Relaxed structures from a DFT study of N at the (11-23)[1-100] symmetric tilt grain boundary in hcp Ru

They can include metastable forms and reference structures, such as a clean host or a free molecule. Learned potentials proposed many of the starting structures, and made any amorphous part.

A periodic cell (NRu156), relaxed in r2SCAN with the first 21 atoms held:
157
Lattice="7.0255 -5.8839 0 7.0255 5.8839 0 0 0 26.038" pbc="T T T"
Ru 4.684 -3.165 0
Ru 9.367 -3.165 0
Ru 7.025 2.719 0
Ru 1.209 0.243 0.578
Ru 5.892 0.243 0.578
Ru 10.576 0.243 0.578
Ru 6.915 -2.147 1.208
Ru 4.573 3.737 1.208
Ru 9.257 3.737 1.208
Ru 6.079 -4.632 1.687
Ru 3.737 1.252 1.687
Ru 8.42 1.252 1.687
Ru 7.972 -4.632 24.351
Ru 5.631 1.252 24.351
Ru 10.314 1.252 24.351
Ru 7.135 -2.147 24.83
Ru 4.794 3.737 24.83
Ru 9.478 3.737 24.83
Ru 3.475 0.243 25.46
Ru 8.159 0.243 25.46
Ru 12.842 0.243 25.46
Ru 4.514 -1.295 2.028
Ru 9.198 -1.294 2.027
Ru 6.856 4.589 2.029
Ru 8.397 -3.762 2.553
Ru 6.056 2.122 2.554
Ru 10.739 2.122 2.554
Ru 2.161 -0.336 3.075
Ru 6.846 -0.335 3.074
Ru 11.53 -0.335 3.074
Ru 6.055 -2.791 3.587
Ru 3.714 3.093 3.587
Ru 8.398 3.091 3.59
Ru 6.855 -5.285 4.071
Ru 4.512 0.599 4.071
Ru 9.196 0.6 4.072
Ru 3.717 -1.881 4.53
Ru 8.4 -1.882 4.528
Ru 6.061 4 4.533
Ru 2.154 1.533 5.021
Ru 6.837 1.532 5.024
Ru 11.522 1.531 5.027
Ru 1.379 -0.942 5.52
Ru 6.059 -0.94 5.519
Ru 10.748 -0.939 5.518
Ru 6.845 -3.414 6.004
Ru 4.502 2.468 6.005
Ru 9.188 2.464 6.01
Ru 3.711 -0.016 6.498
Ru 8.391 -0.014 6.498
Ru 13.079 -0.017 6.497
Ru 4.497 -2.502 6.987
Ru 9.185 -2.484 6.971
Ru 6.843 3.389 6.99
Ru 1.374 0.914 7.468
Ru 6.054 0.917 7.469
Ru 10.739 0.912 7.469
Ru 2.146 -1.558 7.979
Ru 6.823 -1.56 7.969
Ru 11.517 -1.564 7.968
Ru 6.049 -4.039 8.455
Ru 3.709 1.85 8.455
Ru 8.395 1.853 8.464
Ru 4.5 -0.62 8.931
Ru 9.184 -0.625 8.924
Ru 6.846 5.263 8.928
Ru 8.374 -3.116 9.381
Ru 6.051 2.775 9.412
Ru 10.73 2.765 9.421
Ru 2.144 0.298 9.91
Ru 6.829 0.312 9.908
Ru 11.517 0.299 9.91
Ru 6.041 -2.165 10.445
Ru 10.716 -2.128 10.422
Ru 8.396 3.737 10.459
Ru 6.827 -4.645 10.943
Ru 4.534 1.239 10.903
Ru 9.2 1.264 10.984
Ru 3.72 -1.283 11.32
Ru 8.355 -1.235 11.323
Ru 6.032 4.597 11.35
Ru 4.56 -3.788 11.806
Ru 9.102 -3.707 11.762
Ru 6.932 2.107 11.809
Ru 5.947 -0.363 12.353
Ru 1.2 -0.318 12.38
Ru 10.602 -0.316 12.386
N 3.681 1.48 12.707
Ru 7.028 -2.779 13.02
Ru 4.736 3.113 13.102
Ru 9.421 3.127 13.077
Ru 8.162 -0.252 13.623
Ru 12.867 -0.168 13.6
Ru 3.467 -0.288 13.672
Ru 4.806 -3.704 14.239
Ru 7.154 2.174 14.226
Ru 9.496 -3.741 14.28
Ru 5.659 -1.232 14.711
Ru 10.345 -1.212 14.72
Ru 8.014 4.665 14.699
Ru 7.211 -4.563 15.114
Ru 4.882 1.309 15.148
Ru 9.541 1.299 15.078
Ru 3.321 -2.142 15.62
Ru 8.015 -2.105 15.59
Ru 5.676 3.782 15.584
Ru 2.531 0.341 16.147
Ru 7.214 0.347 16.112
Ru 11.903 0.352 16.104
Ru 5.664 -3.071 16.636
Ru 10.338 -3.067 16.643
Ru 8.005 2.806 16.625
Ru 4.863 -0.601 17.117
Ru 9.546 -0.594 17.111
Ru 7.207 5.291 17.106
Ru 7.995 -3.995 17.589
Ru 5.653 1.888 17.58
Ru 10.337 1.882 17.583
Ru 2.529 -1.531 18.08
Ru 7.218 -1.525 18.067
Ru 11.903 -1.527 18.067
Ru 3.308 0.936 18.572
Ru 7.989 0.94 18.56
Ru 12.674 0.936 18.56
Ru 4.865 -2.473 19.057
Ru 9.551 -2.467 19.058
Ru 7.207 3.415 19.051
Ru 0.969 0.013 19.542
Ru 5.655 0.011 19.542
Ru 10.339 0.011 19.542
Ru 7.204 -3.396 20.031
Ru 4.864 2.488 20.031
Ru 9.545 2.485 20.033
Ru 3.303 -0.918 20.522
Ru 7.987 -0.917 20.519
Ru 12.67 -0.918 20.518
Ru 2.529 1.552 21.017
Ru 7.213 1.553 21.016
Ru 11.896 1.553 21.017
Ru 5.649 -1.866 21.508
Ru 10.332 -1.866 21.509
Ru 7.99 4.018 21.508
Ru 7.196 -5.27 21.966
Ru 4.855 0.615 21.965
Ru 9.538 0.615 21.966
Ru 7.995 -2.779 22.451
Ru 5.653 3.105 22.45
Ru 10.337 3.102 22.45
Ru 2.523 -0.329 22.964
Ru 7.206 -0.327 22.963
Ru 11.89 -0.327 22.964
Ru 5.653 -3.754 23.485
Ru 3.311 2.131 23.485
Ru 7.995 2.13 23.484
Ru 4.854 -1.29 24.014
Ru 9.538 -1.289 24.016
Ru 7.196 4.595 24.015

A periodic cell (NRu156), relaxed in r2SCAN with the first 21 atoms held:
157
Lattice="7.0255 -5.8839 0 7.0255 5.8839 0 0 0 26.038" pbc="T T T"
Ru 4.684 -3.165 0
Ru 9.367 -3.165 0
Ru 7.025 2.719 0
Ru 1.209 0.243 0.578
Ru 5.892 0.243 0.578
Ru 10.576 0.243 0.578
Ru 6.915 -2.147 1.208
Ru 4.573 3.737 1.208
Ru 9.257 3.737 1.208
Ru 6.079 -4.632 1.687
Ru 3.737 1.252 1.687
Ru 8.42 1.252 1.687
Ru 7.972 -4.632 24.351
Ru 5.631 1.252 24.351
Ru 10.314 1.252 24.351
Ru 7.135 -2.147 24.83
Ru 4.794 3.737 24.83
Ru 9.478 3.737 24.83
Ru 3.475 0.243 25.46
Ru 8.159 0.243 25.46
Ru 12.842 0.243 25.46
Ru 4.515 -1.291 2.028
Ru 9.198 -1.291 2.029
Ru 6.857 4.592 2.028
Ru 8.399 -3.757 2.555
Ru 6.057 2.126 2.555
Ru 10.74 2.126 2.555
Ru 2.163 -0.332 3.076
Ru 6.847 -0.332 3.076
Ru 11.53 -0.332 3.076
Ru 6.058 -2.785 3.589
Ru 3.715 3.098 3.59
Ru 8.398 3.098 3.588
Ru 6.855 -5.276 4.074
Ru 4.514 0.607 4.074
Ru 9.198 0.608 4.072
Ru 3.72 -1.874 4.531
Ru 8.405 -1.875 4.535
Ru 6.061 4.011 4.532
Ru 2.157 1.542 5.026
Ru 6.841 1.543 5.026
Ru 11.524 1.544 5.025
Ru 1.38 -0.928 5.521
Ru 6.066 -0.927 5.521
Ru 10.75 -0.928 5.522
Ru 6.846 -3.406 6.009
Ru 4.507 2.479 6.012
Ru 9.19 2.48 6.006
Ru 3.714 0 6.501
Ru 8.397 -0.003 6.5
Ru 13.082 -0.001 6.5
Ru 4.501 -2.474 6.983
Ru 9.188 -2.478 6.99
Ru 6.846 3.398 6.987
Ru 1.378 0.927 7.476
Ru 6.061 0.923 7.475
Ru 10.744 0.929 7.478
Ru 2.148 -1.543 7.966
Ru 6.837 -1.549 7.972
Ru 11.52 -1.537 7.976
Ru 6.053 -4.013 8.459
Ru 3.717 1.872 8.46
Ru 8.398 1.861 8.457
Ru 4.506 -0.606 8.934
Ru 9.192 -0.61 8.932
Ru 6.846 5.282 8.928
Ru 3.705 -3.094 9.4
Ru 8.392 -3.092 9.414
Ru 6.054 2.792 9.415
Ru 2.166 0.335 9.903
Ru 6.838 0.324 9.92
Ru 11.519 0.337 9.926
Ru 6.043 -2.13 10.439
Ru 8.387 3.732 10.436
Ru 10.733 -2.12 10.459
Ru 6.865 -4.612 10.95
Ru 4.507 1.285 10.951
Ru 9.188 1.274 10.954
Ru 8.381 -1.253 11.339
Ru 3.697 -1.235 11.329
Ru 6.035 4.622 11.303
Ru 4.512 -3.702 11.803
Ru 9.29 -3.726 11.815
Ru 6.912 2.131 11.801
Ru 1.297 -0.335 12.35
Ru 5.898 -0.259 12.405
Ru 10.568 -0.271 12.394
N 7.016 -4.872 13.018
Ru 7.017 -2.791 13.016
Ru 9.313 3.117 12.963
Ru 4.732 3.117 13.075
Ru 3.476 -0.287 13.65
Ru 8.143 -0.274 13.641
Ru 12.746 -0.342 13.695
Ru 4.754 -3.734 14.226
Ru 9.534 -3.714 14.235
Ru 7.134 2.123 14.238
Ru 5.662 -1.259 14.702
Ru 10.346 -1.243 14.709
Ru 8.008 4.616 14.736
Ru 7.18 -4.619 15.088
Ru 4.855 1.266 15.082
Ru 9.536 1.275 15.085
Ru 3.31 -2.127 15.583
Ru 8.002 -2.137 15.6
Ru 5.657 3.725 15.605
Ru 2.525 0.331 16.115
Ru 7.207 0.319 16.122
Ru 11.877 0.329 16.138
Ru 5.653 -3.098 16.624
Ru 10.34 -3.099 16.637
Ru 7.99 2.787 16.624
Ru 4.853 -0.615 17.108
Ru 9.539 -0.611 17.104
Ru 7.199 5.277 17.111
Ru 7.992 -4.017 17.58
Ru 5.646 1.857 17.581
Ru 10.327 1.866 17.578
Ru 7.208 -1.555 18.067
Ru 2.525 -1.544 18.064
Ru 11.897 -1.549 18.074
Ru 3.301 0.924 18.56
Ru 7.986 0.917 18.564
Ru 12.668 0.922 18.563
Ru 4.859 -2.484 19.049
Ru 9.545 -2.48 19.055
Ru 7.202 3.393 19.051
Ru 0.965 -0.005 19.539
Ru 5.65 -0.007 19.54
Ru 10.333 -0.004 19.538
Ru 7.201 -3.41 20.03
Ru 4.857 2.475 20.032
Ru 9.54 2.474 20.027
Ru 3.299 -0.932 20.518
Ru 7.982 -0.932 20.518
Ru 12.669 -0.933 20.518
Ru 2.525 1.541 21.014
Ru 7.208 1.54 21.012
Ru 11.892 1.539 21.012
Ru 5.644 -1.876 21.505
Ru 10.329 -1.875 21.507
Ru 7.988 4.009 21.507
Ru 7.194 -5.279 21.965
Ru 4.853 0.605 21.966
Ru 9.536 0.605 21.965
Ru 7.992 -2.787 22.45
Ru 5.652 3.097 22.45
Ru 10.335 3.098 22.449
Ru 2.52 -0.333 22.962
Ru 7.204 -0.334 22.963
Ru 11.887 -0.333 22.963
Ru 5.652 -3.758 23.483
Ru 3.311 2.125 23.483
Ru 7.994 2.125 23.483
Ru 4.853 -1.293 24.012
Ru 9.536 -1.293 24.012
Ru 7.194 4.591 24.013

A periodic cell (NRu156), relaxed in r2SCAN with the first 21 atoms held:
157
Lattice="7.0255 -5.8839 0 7.0255 5.8839 0 0 0 26.038" pbc="T T T"
Ru 4.684 -3.165 0
Ru 9.367 -3.165 0
Ru 7.025 2.719 0
Ru 1.209 0.243 0.578
Ru 5.892 0.243 0.578
Ru 10.576 0.243 0.578
Ru 6.915 -2.147 1.208
Ru 4.573 3.737 1.208
Ru 9.257 3.737 1.208
Ru 6.079 -4.632 1.687
Ru 3.737 1.252 1.687
Ru 8.42 1.252 1.687
Ru 7.972 -4.632 24.351
Ru 5.631 1.252 24.351
Ru 10.314 1.252 24.351
Ru 7.135 -2.147 24.83
Ru 4.794 3.737 24.83
Ru 9.478 3.737 24.83
Ru 3.475 0.243 25.46
Ru 8.159 0.243 25.46
Ru 12.842 0.243 25.46
Ru 4.519 -1.287 2.027
Ru 9.202 -1.285 2.029
Ru 6.859 4.6 2.029
Ru 8.406 -3.749 2.556
Ru 6.065 2.137 2.554
Ru 10.748 2.135 2.556
Ru 2.172 -0.321 3.076
Ru 6.857 -0.323 3.078
Ru 11.54 -0.322 3.077
Ru 6.069 -2.774 3.592
Ru 3.729 3.109 3.594
Ru 8.412 3.109 3.589
Ru 6.87 -5.26 4.074
Ru 4.53 0.626 4.075
Ru 9.214 0.621 4.077
Ru 3.739 -1.853 4.528
Ru 8.421 -1.859 4.534
Ru 6.079 4.028 4.534
Ru 2.175 1.566 5.025
Ru 6.861 1.561 5.024
Ru 11.541 1.562 5.028
Ru 1.403 -0.904 5.521
Ru 6.088 -0.9 5.522
Ru 10.77 -0.909 5.529
Ru 6.872 -3.378 6.015
Ru 4.527 2.502 6.015
Ru 9.219 2.498 6.004
Ru 3.739 0.02 6.5
Ru 8.43 0.027 6.505
Ru 13.106 0.03 6.503
Ru 4.54 -2.455 6.981
Ru 9.212 -2.452 6.994
Ru 6.865 3.44 6.983
Ru 10.781 0.949 7.501
Ru 1.409 0.955 7.48
Ru 6.097 0.957 7.481
Ru 2.184 -1.506 7.964
Ru 6.873 -1.506 7.972
Ru 11.553 -1.506 7.98
Ru 8.427 1.913 8.416
Ru 6.085 -3.978 8.478
Ru 3.75 1.919 8.472
Ru 4.548 -0.572 8.927
Ru 6.874 5.309 8.932
Ru 9.221 -0.577 8.974
Ru 8.42 -3.06 9.426
Ru 3.764 -3.039 9.385
Ru 6.089 2.817 9.408
Ru 2.181 0.368 9.915
Ru 6.922 0.378 9.952
Ru 11.555 0.385 10
Ru 6.151 -2.05 10.441
Ru 10.804 -2.13 10.422
Ru 8.404 3.797 10.442
Ru 9.221 1.41 10.821
Ru 4.561 1.292 10.933
Ru 6.882 -4.555 10.969
Ru 3.72 -1.196 11.322
Ru 6.14 4.636 11.323
Ru 8.549 -1.263 11.446
Ru 9.291 -3.781 11.808
Ru 4.657 -3.557 11.791
Ru 6.951 2.178 11.819
Ru 1.226 -0.226 12.44
Ru 5.891 -0.24 12.434
N 10.222 -1.536 12.58
Ru 10.343 0.408 12.781
Ru 6.979 -2.769 13.004
Ru 4.677 3.055 12.984
Ru 9.377 3.095 12.991
Ru 12.745 -0.296 13.554
Ru 3.462 -0.332 13.651
Ru 7.971 -0.334 13.793
Ru 4.78 -3.773 14.243
Ru 7.117 2.112 14.238
Ru 9.429 -3.855 14.252
Ru 10.251 -1.359 14.643
Ru 5.622 -1.279 14.734
Ru 7.961 4.591 14.687
Ru 7.139 -4.673 15.043
Ru 4.829 1.245 15.074
Ru 9.483 1.227 15.127
Ru 3.266 -2.179 15.595
Ru 7.94 -2.204 15.598
Ru 5.614 3.725 15.562
Ru 2.486 0.274 16.126
Ru 11.841 0.286 16.112
Ru 7.157 0.292 16.166
Ru 5.622 -3.142 16.625
Ru 3.272 2.74 16.616
Ru 7.944 2.764 16.632
Ru 4.814 -0.651 17.113
Ru 9.506 -0.655 17.099
Ru 7.158 5.241 17.095
Ru 7.953 -4.054 17.576
Ru 5.605 1.845 17.575
Ru 10.294 1.824 17.576
Ru 2.49 -1.584 18.07
Ru 7.178 -1.578 18.071
Ru 11.86 -1.575 18.055
Ru 3.27 0.891 18.564
Ru 7.96 0.9 18.571
Ru 12.637 0.893 18.554
Ru 9.514 -2.516 19.044
Ru 7.17 3.37 19.046
Ru 4.832 -2.511 19.052
Ru 0.937 -0.029 19.535
Ru 5.622 -0.027 19.539
Ru 10.305 -0.032 19.533
Ru 7.175 -3.433 20.029
Ru 4.832 2.452 20.025
Ru 9.52 2.453 20.03
Ru 3.279 -0.951 20.515
Ru 7.963 -0.951 20.517
Ru 12.645 -0.951 20.513
Ru 2.505 1.522 21.013
Ru 7.188 1.522 21.014
Ru 11.873 1.521 21.01
Ru 5.629 -1.892 21.503
Ru 10.312 -1.892 21.501
Ru 7.971 3.993 21.504
Ru 7.178 -5.296 21.965
Ru 4.837 0.591 21.966
Ru 9.522 0.591 21.966
Ru 7.98 -2.798 22.447
Ru 5.637 3.087 22.445
Ru 10.322 3.086 22.448
Ru 2.509 -0.342 22.963
Ru 7.193 -0.342 22.962
Ru 11.876 -0.343 22.96
Ru 5.647 -3.767 23.484
Ru 3.306 2.116 23.482
Ru 7.99 2.118 23.484
Ru 4.847 -1.298 24.01
Ru 9.53 -1.299 24.008
Ru 7.189 4.586 24.009

A periodic cell (NRu156), relaxed in r2SCAN with the first 21 atoms held:
157
Lattice="7.0255 -5.8839 0 7.0255 5.8839 0 0 0 26.038" pbc="T T T"
Ru 4.684 -3.165 0
Ru 9.367 -3.165 0
Ru 7.025 2.719 0
Ru 1.209 0.243 0.578
Ru 5.892 0.243 0.578
Ru 10.576 0.243 0.578
Ru 6.915 -2.147 1.208
Ru 4.573 3.737 1.208
Ru 9.257 3.737 1.208
Ru 6.079 -4.632 1.687
Ru 3.737 1.252 1.687
Ru 8.42 1.252 1.687
Ru 7.972 -4.632 24.351
Ru 5.631 1.252 24.351
Ru 10.314 1.252 24.351
Ru 7.135 -2.147 24.83
Ru 4.794 3.737 24.83
Ru 9.478 3.737 24.83
Ru 3.475 0.243 25.46
Ru 8.159 0.243 25.46
Ru 12.842 0.243 25.46
Ru 4.514 -1.282 2.024
Ru 9.197 -1.282 2.025
Ru 6.856 4.6 2.023
Ru 8.402 -3.744 2.552
Ru 6.06 2.139 2.553
Ru 10.744 2.139 2.553
Ru 2.163 -0.317 3.073
Ru 6.846 -0.317 3.074
Ru 11.53 -0.318 3.074
Ru 6.058 -2.769 3.59
Ru 10.742 -2.769 3.586
Ru 8.4 3.116 3.588
Ru 6.857 -5.251 4.072
Ru 4.517 0.629 4.072
Ru 9.199 0.632 4.072
Ru 3.723 -1.851 4.529
Ru 8.407 -1.849 4.529
Ru 6.067 4.036 4.529
Ru 2.158 1.571 5.02
Ru 6.841 1.571 5.021
Ru 11.525 1.572 5.023
Ru 1.386 -0.894 5.514
Ru 6.068 -0.898 5.521
Ru 10.752 -0.894 5.517
Ru 6.85 -3.371 6.007
Ru 4.512 2.51 6.002
Ru 9.194 2.512 6.01
Ru 3.719 0.037 6.493
Ru 8.4 0.045 6.492
Ru 13.083 0.035 6.498
Ru 4.507 -2.44 6.983
Ru 9.181 -2.429 6.98
Ru 6.852 3.447 6.977
Ru 1.383 0.97 7.472
Ru 6.071 0.967 7.486
Ru 10.751 0.967 7.48
Ru 2.157 -1.499 7.962
Ru 6.842 -1.493 7.968
Ru 11.521 -1.491 7.963
Ru 3.709 1.933 8.42
Ru 6.064 -3.962 8.459
Ru 8.397 1.918 8.463
Ru 4.505 -0.557 8.937
Ru 9.194 -0.566 8.926
Ru 6.854 5.333 8.927
Ru 8.402 -3.051 9.409
Ru 3.711 -3.03 9.414
Ru 6.057 2.864 9.387
Ru 2.169 0.39 9.924
Ru 6.832 0.425 9.948
Ru 11.523 0.386 9.933
Ru 6.011 -2.075 10.414
Ru 10.744 -2.09 10.438
Ru 8.422 3.829 10.435
Ru 6.844 -4.568 10.949
Ru 4.496 1.385 10.852
Ru 9.207 1.362 10.951
Ru 8.436 -1.187 11.311
Ru 6.049 4.699 11.327
Ru 3.715 -1.169 11.361
Ru 4.52 -3.705 11.829
Ru 9.286 -3.727 11.789
Ru 6.943 2.314 11.801
N 6.623 -1.381 12.164
Ru 1.175 -0.203 12.47
Ru 10.546 -0.214 12.459
Ru 5.693 0.222 12.689
Ru 4.66 3.088 12.985
Ru 9.286 3.143 12.968
Ru 7.18 -2.942 13.148
Ru 3.387 -0.357 13.718
Ru 12.813 -0.351 13.666
Ru 8.105 -0.335 13.676
Ru 4.825 -3.809 14.221
Ru 7.152 2.084 14.242
Ru 9.479 -3.808 14.253
Ru 5.635 -1.321 14.736
Ru 10.341 -1.308 14.708
Ru 7.984 4.584 14.736
Ru 9.53 1.198 15.045
Ru 7.187 -4.692 15.126
Ru 4.848 1.19 15.105
Ru 3.3 -2.212 15.581
Ru 7.992 -2.199 15.621
Ru 5.642 3.681 15.591
Ru 2.506 0.269 16.145
Ru 7.199 0.273 16.141
Ru 11.875 0.264 16.132
Ru 5.644 -3.165 16.646
Ru 3.304 2.73 16.63
Ru 7.993 2.727 16.627
Ru 4.858 -0.671 17.096
Ru 9.533 -0.657 17.109
Ru 7.186 5.215 17.125
Ru 7.986 -4.063 17.597
Ru 5.641 1.818 17.588
Ru 10.322 1.816 17.576
Ru 2.522 -1.598 18.071
Ru 7.202 -1.597 18.077
Ru 11.886 -1.598 18.07
Ru 3.302 0.877 18.566
Ru 7.979 0.878 18.566
Ru 12.662 0.877 18.569
Ru 4.85 -2.528 19.055
Ru 9.539 -2.524 19.055
Ru 7.199 3.36 19.056
Ru 0.963 -0.044 19.547
Ru 5.643 -0.041 19.543
Ru 10.327 -0.042 19.54
Ru 7.195 -3.442 20.036
Ru 4.854 2.441 20.033
Ru 9.537 2.442 20.033
Ru 3.297 -0.961 20.521
Ru 7.981 -0.959 20.523
Ru 12.665 -0.961 20.523
Ru 2.521 1.512 21.015
Ru 7.204 1.512 21.017
Ru 11.888 1.512 21.014
Ru 5.643 -1.9 21.507
Ru 10.327 -1.9 21.506
Ru 7.985 3.981 21.507
Ru 7.19 -5.301 21.97
Ru 4.849 0.583 21.969
Ru 9.533 0.583 21.969
Ru 7.99 -2.804 22.451
Ru 5.648 3.08 22.451
Ru 10.333 3.081 22.451
Ru 2.517 -0.347 22.964
Ru 7.201 -0.347 22.964
Ru 11.884 -0.348 22.963
Ru 5.652 -3.77 23.486
Ru 3.311 2.113 23.485
Ru 7.995 2.113 23.486
Ru 4.851 -1.301 24.011
Ru 9.535 -1.301 24.012
Ru 7.193 4.583 24.012

A periodic cell (NRu156), relaxed in r2SCAN with the first 21 atoms held:
157
Lattice="7.0255 -5.8839 0 7.0255 5.8839 0 0 0 26.038" pbc="T T T"
Ru 4.684 -3.165 0
Ru 9.367 -3.165 0
Ru 7.025 2.719 0
Ru 1.209 0.243 0.578
Ru 5.892 0.243 0.578
Ru 10.576 0.243 0.578
Ru 6.915 -2.147 1.208
Ru 4.573 3.737 1.208
Ru 9.257 3.737 1.208
Ru 6.079 -4.632 1.687
Ru 3.737 1.252 1.687
Ru 8.42 1.252 1.687
Ru 7.972 -4.632 24.351
Ru 5.631 1.252 24.351
Ru 10.314 1.252 24.351
Ru 7.135 -2.147 24.83
Ru 4.794 3.737 24.83
Ru 9.478 3.737 24.83
Ru 3.475 0.243 25.46
Ru 8.159 0.243 25.46
Ru 12.842 0.243 25.46
Ru 4.515 -1.288 2.028
Ru 9.198 -1.286 2.025
Ru 6.857 4.597 2.026
Ru 8.401 -3.751 2.554
Ru 6.059 2.132 2.554
Ru 10.743 2.132 2.555
Ru 2.164 -0.325 3.074
Ru 6.848 -0.325 3.074
Ru 11.532 -0.324 3.074
Ru 6.06 -2.777 3.588
Ru 3.718 3.108 3.587
Ru 8.401 3.106 3.59
Ru 6.86 -5.264 4.073
Ru 4.517 0.619 4.074
Ru 9.201 0.621 4.072
Ru 3.724 -1.861 4.531
Ru 8.408 -1.861 4.53
Ru 6.067 4.023 4.53
Ru 2.16 1.558 5.023
Ru 6.844 1.559 5.024
Ru 11.527 1.556 5.022
Ru 1.388 -0.911 5.521
Ru 6.069 -0.91 5.521
Ru 10.754 -0.91 5.521
Ru 6.853 -3.388 6.007
Ru 4.512 2.497 6.006
Ru 9.195 2.491 6.01
Ru 3.72 0.02 6.494
Ru 8.403 0.016 6.497
Ru 13.086 0.02 6.499
Ru 4.507 -2.463 6.988
Ru 9.193 -2.461 6.982
Ru 6.852 3.427 6.985
Ru 1.383 0.945 7.476
Ru 10.753 0.942 7.472
Ru 6.068 0.952 7.474
Ru 2.16 -1.517 7.976
Ru 6.84 -1.515 7.967
Ru 11.525 -1.517 7.974
Ru 6.062 -3.992 8.46
Ru 3.727 1.903 8.452
Ru 8.407 1.902 8.468
Ru 4.523 -0.592 8.903
Ru 9.198 -0.58 8.928
Ru 6.863 5.304 8.931
Ru 3.718 -3.073 9.415
Ru 8.392 -3.054 9.395
Ru 6.066 2.843 9.408
Ru 2.138 0.368 9.886
Ru 6.826 0.375 9.924
Ru 11.528 0.359 9.935
Ru 6.051 -2.108 10.446
Ru 8.388 3.765 10.45
Ru 10.736 -2.076 10.451
Ru 6.838 -4.548 10.933
Ru 4.545 1.339 10.94
Ru 9.199 1.327 10.964
Ru 3.791 -1.301 11.303
Ru 8.365 -1.178 11.324
Ru 6.08 4.659 11.342
Ru 4.593 -3.727 11.824
Ru 9.223 -3.642 11.781
Ru 6.905 2.177 11.81
N 3.018 0.397 12.025
Ru 5.927 -0.239 12.446
Ru 1.124 -0.208 12.502
Ru 10.543 -0.221 12.455
Ru 7.013 -2.751 13
Ru 9.345 3.106 13.023
Ru 4.682 3.154 13.033
Ru 8.15 -0.315 13.652
Ru 12.767 -0.313 13.677
Ru 3.436 -0.336 13.774
Ru 4.786 -3.791 14.241
Ru 7.133 2.091 14.233
Ru 9.495 -3.758 14.256
Ru 5.634 -1.292 14.716
Ru 10.336 -1.275 14.729
Ru 7.977 4.588 14.724
Ru 7.192 -4.645 15.054
Ru 9.529 1.236 15.063
Ru 4.851 1.255 15.082
Ru 3.295 -2.208 15.625
Ru 7.993 -2.173 15.595
Ru 5.648 3.71 15.596
Ru 2.511 0.285 16.142
Ru 7.196 0.285 16.123
Ru 11.885 0.296 16.143
Ru 5.653 -3.134 16.623
Ru 7.985 2.745 16.629
Ru 3.299 2.755 16.633
Ru 4.848 -0.647 17.117
Ru 9.53 -0.638 17.116
Ru 7.191 5.244 17.108
Ru 7.975 -4.04 17.578
Ru 5.637 1.835 17.576
Ru 10.323 1.837 17.581
Ru 2.515 -1.577 18.076
Ru 7.203 -1.574 18.07
Ru 11.886 -1.578 18.071
Ru 3.295 0.894 18.568
Ru 7.976 0.894 18.565
Ru 12.663 0.897 18.57
Ru 7.193 3.376 19.049
Ru 4.854 -2.507 19.051
Ru 9.536 -2.509 19.052
Ru 0.959 -0.023 19.542
Ru 5.644 -0.025 19.542
Ru 10.327 -0.025 19.545
Ru 7.194 -3.427 20.03
Ru 4.852 2.456 20.033
Ru 9.536 2.454 20.033
Ru 3.295 -0.948 20.521
Ru 7.979 -0.946 20.52
Ru 12.662 -0.947 20.519
Ru 2.519 1.524 21.015
Ru 7.203 1.525 21.015
Ru 11.885 1.524 21.016
Ru 5.641 -1.891 21.506
Ru 10.325 -1.892 21.507
Ru 7.984 3.993 21.505
Ru 7.19 -5.291 21.968
Ru 4.848 0.593 21.968
Ru 9.531 0.591 21.968
Ru 7.989 -2.796 22.45
Ru 5.648 3.088 22.45
Ru 10.331 3.087 22.451
Ru 2.517 -0.341 22.964
Ru 7.2 -0.342 22.963
Ru 11.884 -0.342 22.963
Ru 5.652 -3.766 23.485
Ru 3.31 2.119 23.485
Ru 7.994 2.119 23.485
Ru 4.85 -1.298 24.011
Ru 9.534 -1.298 24.012
Ru 7.193 4.587 24.012
